Relaxed crystal structures

CaCu2O4 (Fmmm), relaxed in r2SCAN:
{"group": "Fmmm", "cell": {"a": 6.235, "b": 5.247, "c": 10.745}, "sites": [["Ca", "4a", 0, 0, 0], ["Cu", "8d", 0.25, 0, 0.25], ["O", "16j", 0.25, 0.25, 0.134]]}

CaCu2O4 (Ibam), relaxed in r2SCAN:
{"group": "Ibam", "cell": {"a": 6.188, "b": 5.252, "c": 10.634}, "sites": [["Ca", "4a", 0, 0, 0.25], ["Cu", "8j", 0.2685, 0.0564, 0], ["O", "16k", 0.2299, 0.3045, 0.1166]]}

CaCu2O4 (P4/mnc), relaxed in r2SCAN:
{"group": "P4/mnc", "cell": {"a": 5.791, "c": 5.224}, "sites": [["Ca", "2a", 0, 0, 0], ["Cu", "4c", 0, 0.5, 0], ["O", "8g", 0.1535, 0.6535, 0.25]]}

CaCu2O4 (P42/mmc), relaxed in r2SCAN:
{"group": "P4_2/mmc", "cell": {"a": 5.874, "c": 5.17}, "sites": [["Ca", "2c", 0, 0.5, 0], ["Cu", "4j", 0.2106, 0, 0], ["O", "8n", 0.2218, 0.2218, 0.25]]}

CaAg2O4 (C2/c), relaxed in r2SCAN:
{"group": "I2/a", "cell": {"a": 11.037, "b": 5.806, "c": 6.674, "beta": 87.67}, "sites": [["Ca", "4e", 0.25, 0.8999, 0], ["Ag", "8f", 0.0033, 0.0946, 0.7429], ["O", "8f", 0.1028, 0.3545, 0.6294], ["O", "8f", 0.8738, 0.3362, 0.7793]]}

CaCu2O4 (Ccce), relaxed in r2SCAN:
{"group": "Ccce", "origin": 2, "cell": {"a": 6.218, "b": 10.768, "c": 5.272}, "sites": [["Ca", "4a", 0, 0.25, 0.25], ["Cu", "8h", 0.25, 0, 0.1952], ["O", "16i", 0.2467, 0.1153, 0.9454]]}

CaAs2O4 (P42/mbc), relaxed in r2SCAN:
{"group": "P4_2/mbc", "cell": {"a": 9.02, "c": 5.946}, "sites": [["Ca", "4d", 0, 0.5, 0.25], ["As", "8h", 0.1917, 0.1827, 0], ["O", "8g", 0.687, 0.187, 0.25], ["O", "8h", 0.1235, 0.6423, 0]]}

CaCu2O4 (I-42d), relaxed in r2SCAN:
{"group": "I-42d", "cell": {"a": 8.177, "c": 5.328}, "sites": [["Ca", "4a", 0, 0, 0], ["Cu", "8d", 0.2589, 0.25, 0.125], ["O", "16e", 0.0987, 0.2428, 0.3621]]}

CaCu2O4 (Ccce), relaxed in PBEsol:
{"group": "Ccce", "origin": 2, "cell": {"a": 6.216, "b": 10.682, "c": 5.272}, "sites": [["Ca", "4a", 0, 0.25, 0.25], ["Cu", "8h", 0.25, 0, 0.1981], ["O", "16i", 0.2472, 0.1164, 0.9483]]}
